Relaxed structures: I4/m CsAgO(110) on P-3m1 TiS2(0001)

2 cells of CsAgO(110) on 8 of TiS2(0001), with [001] along [1-100]; the film is strained by −3.9% and −4.6% in the plane and +3.8% along its normal. The learned potential PET-MAD placed the film on the substrate, for up to three pairs of terminations. DFT then relaxed up to 6 Å on each side of the interface, with the rest of the substrate held and the rest of the film rigid, and the same atoms of each slab alone.

The interface (24 Ag, 24 Cs, 24 O, 64 S and 32 Ti atoms), relaxed in r2SCAN+rVV10:
168
Lattice="0 5.9101 0 -13.6487 0 0 0 0 57.6" pbc="T T F"
S -11.944 0.979 7.164
S -8.532 0.979 7.164
S -5.12 0.979 7.164
S -1.708 0.979 7.164
S -10.238 3.934 7.164
S -6.826 3.934 7.164
S -3.414 3.934 7.164
S -0.002 3.934 7.164
Ti -11.947 2.942 8.576
Ti -8.535 2.942 8.576
Ti -5.123 2.942 8.576
Ti -1.711 2.942 8.576
Ti -10.242 5.897 8.576
Ti -6.829 5.897 8.576
Ti -3.417 5.897 8.576
Ti -0.005 5.897 8.576
S -10.238 1.965 9.98
S -6.826 1.965 9.98
S -3.414 1.965 9.98
S -0.002 1.965 9.98
S -11.944 4.92 9.98
S -8.532 4.92 9.98
S -5.12 4.92 9.98
S -1.708 4.92 9.98
S -11.943 0.985 12.89
S -8.53 0.985 12.89
S -5.118 0.985 12.89
S -1.706 0.985 12.89
S -10.236 3.94 12.89
S -6.824 3.94 12.89
S -3.412 3.94 12.89
S 0 3.94 12.89
Ti -10.236 0 14.297
Ti -6.824 0 14.297
Ti -3.412 0 14.297
Ti 0 0 14.297
Ti -11.943 2.955 14.297
Ti -8.53 2.955 14.297
Ti -5.118 2.955 14.297
Ti -1.706 2.955 14.297
S -10.236 1.97 15.703
S -6.824 1.97 15.703
S -3.412 1.97 15.703
S 0 1.97 15.703
S -11.943 4.925 15.703
S -8.53 4.925 15.703
S -5.118 4.925 15.703
S -1.706 4.925 15.703
S -11.943 0.985 18.614
S -8.53 0.985 18.614
S -5.118 0.985 18.614
S -1.706 0.985 18.614
S -10.236 3.94 18.614
S -6.824 3.94 18.614
S -3.412 3.94 18.614
S 0 3.94 18.614
Ti -10.236 0 20.021
Ti -6.824 0 20.021
Ti -3.412 0 20.021
Ti 0 0 20.021
Ti -11.943 2.955 20.021
Ti -8.53 2.955 20.021
Ti -5.118 2.955 20.021
Ti -1.706 2.955 20.021
S -10.236 1.97 21.427
S -6.824 1.97 21.427
S -3.412 1.97 21.427
S 0 1.97 21.427
S -11.943 4.925 21.427
S -8.53 4.925 21.427
S -5.118 4.925 21.427
S -1.706 4.925 21.427
S -11.943 0.978 24.349
S -8.529 0.966 24.347
S -5.122 0.982 24.348
S -1.705 0.985 24.347
S -13.644 3.937 24.35
S -10.238 3.921 24.348
S -6.823 3.933 24.348
S -3.411 3.941 24.346
Ti -13.645 0.002 25.74
Ti -3.414 0.006 25.734
Ti -11.947 2.949 25.75
Ti -8.528 2.935 25.733
Ti -5.121 2.959 25.739
Ti -1.704 2.962 25.735
Ti -10.238 5.89 25.734
Ti -6.819 5.904 25.747
S -10.228 1.942 27.163
S -13.643 1.964 27.177
S -6.814 1.969 27.174
S -3.404 1.986 27.165
S -11.952 4.923 27.177
S -8.537 4.897 27.163
S -5.123 4.92 27.177
S -1.714 4.94 27.166
Cs -8.047 0.548 30.245
Cs -10.681 3.501 30.246
Cs -3.856 0.406 30.253
Cs -1.223 3.37 30.255
O -1.144 0.413 30.978
Ag -12.774 0.481 30.954
O -10.757 0.548 30.978
Ag -5.953 3.433 30.954
O -3.936 3.353 30.98
O -7.971 3.511 30.977
Ag -1.195 0.427 32.994
Ag -10.705 0.476 32.994
Ag -8.021 3.447 32.993
Ag -3.883 3.363 32.996
Ag -12.774 0.428 35.034
O -10.751 0.42 35.045
O -1.148 0.437 35.046
O -7.973 3.392 35.044
Ag -5.951 3.383 35.035
O -3.928 3.375 35.048
Cs -7.95 0.438 35.271
Cs -3.949 0.424 35.278
Cs -10.773 3.379 35.278
Cs -1.125 3.393 35.271
Cs -10.772 0.435 38.081
Cs -1.12 0.448 38.076
Cs -7.945 3.403 38.076
Cs -3.948 3.39 38.081
O -7.969 0.442 38.331
Ag -5.945 0.444 38.343
O -3.92 0.44 38.345
Ag -12.769 3.399 38.343
O -10.745 3.395 38.345
O -1.145 3.397 38.331
Ag -7.997 0.439 40.384
Ag -3.904 0.425 40.398
Ag -10.729 3.38 40.398
Ag -1.173 3.394 40.384
O -7.978 0.434 42.436
Ag -5.954 0.431 42.438
Ag -12.778 3.386 42.438
O -1.153 3.389 42.436
O -3.929 0.43 42.451
O -10.754 3.385 42.451
Cs -10.773 0.424 42.706
Cs -1.125 0.438 42.699
Cs -7.95 3.393 42.699
Cs -3.949 3.379 42.706
Cs -7.945 0.448 45.503
Cs -3.948 0.435 45.509
Cs -10.772 3.39 45.509
Cs -1.12 3.403 45.503
Ag -12.769 0.444 45.771
O -10.745 0.44 45.773
O -1.145 0.442 45.759
O -7.969 3.397 45.759
Ag -5.945 3.399 45.771
O -3.92 3.395 45.773
Ag -10.698 0.439 47.825
Ag -1.2 0.456 47.815
Ag -8.025 3.411 47.815
Ag -3.874 3.394 47.825
O -10.741 0.447 49.868
Ag -12.778 0.456 49.854
O -1.166 0.462 49.859
O -7.99 3.417 49.859
Ag -5.953 3.411 49.854
O -3.917 3.402 49.868
Cs -8.034 0.457 50.45
Cs -3.865 0.451 50.44
Cs -10.69 3.406 50.44
Cs -1.21 3.412 50.45

The strained slab of I4/m CsAgO(110) alone (24 Ag, 24 Cs and 24 O atoms), relaxed in r2SCAN+rVV10:
72
Lattice="0 5.9101 0 -13.6487 0 0 0 0 33.6" pbc="T T F"
Cs -8.042 0.448 6.832
Cs -1.216 3.406 6.836
Cs -3.874 0.445 6.865
Cs -10.7 3.399 6.873
Ag -12.778 0.448 7.314
O -10.747 0.442 7.314
O -1.161 0.455 7.31
O -7.984 3.406 7.309
Ag -5.953 3.403 7.313
O -3.922 3.4 7.313
Ag -10.714 0.427 9.364
Ag -1.185 0.444 9.361
Ag -8.008 3.397 9.36
Ag -3.89 3.383 9.363
Ag -12.771 0.423 11.398
O -10.741 0.416 11.416
O -1.152 0.432 11.412
O -7.975 3.387 11.411
Ag -5.946 3.378 11.398
O -3.916 3.371 11.415
Cs -7.943 0.431 11.705
Cs -3.942 0.417 11.712
Cs -10.767 3.372 11.712
Cs -1.119 3.386 11.705
Cs -10.766 0.429 14.515
Cs -1.114 0.441 14.51
Cs -7.938 3.396 14.51
Cs -3.942 3.384 14.515
O -7.962 0.435 14.765
Ag -5.938 0.437 14.777
O -3.914 0.433 14.779
Ag -12.763 3.392 14.777
O -10.738 3.388 14.779
O -1.138 3.39 14.765
Ag -7.99 0.433 16.818
Ag -3.898 0.419 16.832
Ag -10.722 3.374 16.832
Ag -1.166 3.388 16.818
O -7.971 0.427 18.87
Ag -5.947 0.424 18.872
O -3.923 0.423 18.885
Ag -12.772 3.379 18.872
O -10.747 3.378 18.885
O -1.147 3.382 18.87
Cs -10.767 0.417 19.14
Cs -1.119 0.431 19.133
Cs -7.943 3.386 19.133
Cs -3.942 3.372 19.14
Cs -7.938 0.441 21.938
Cs -3.942 0.429 21.943
Cs -10.766 3.384 21.943
Cs -1.114 3.396 21.938
Ag -12.763 0.437 22.205
O -10.738 0.433 22.207
O -1.138 0.435 22.193
O -7.962 3.39 22.193
Ag -5.938 3.392 22.205
O -3.914 3.388 22.207
Ag -1.194 0.449 24.249
Ag -8.018 3.404 24.249
Ag -10.692 0.432 24.259
Ag -3.868 3.387 24.259
Ag -12.771 0.449 26.288
O -10.735 0.44 26.302
O -1.159 0.456 26.294
O -7.984 3.411 26.294
Ag -5.947 3.404 26.288
O -3.91 3.395 26.302
Cs -3.859 0.445 26.874
Cs -8.028 0.451 26.884
Cs -10.683 3.4 26.874
Cs -1.203 3.406 26.884
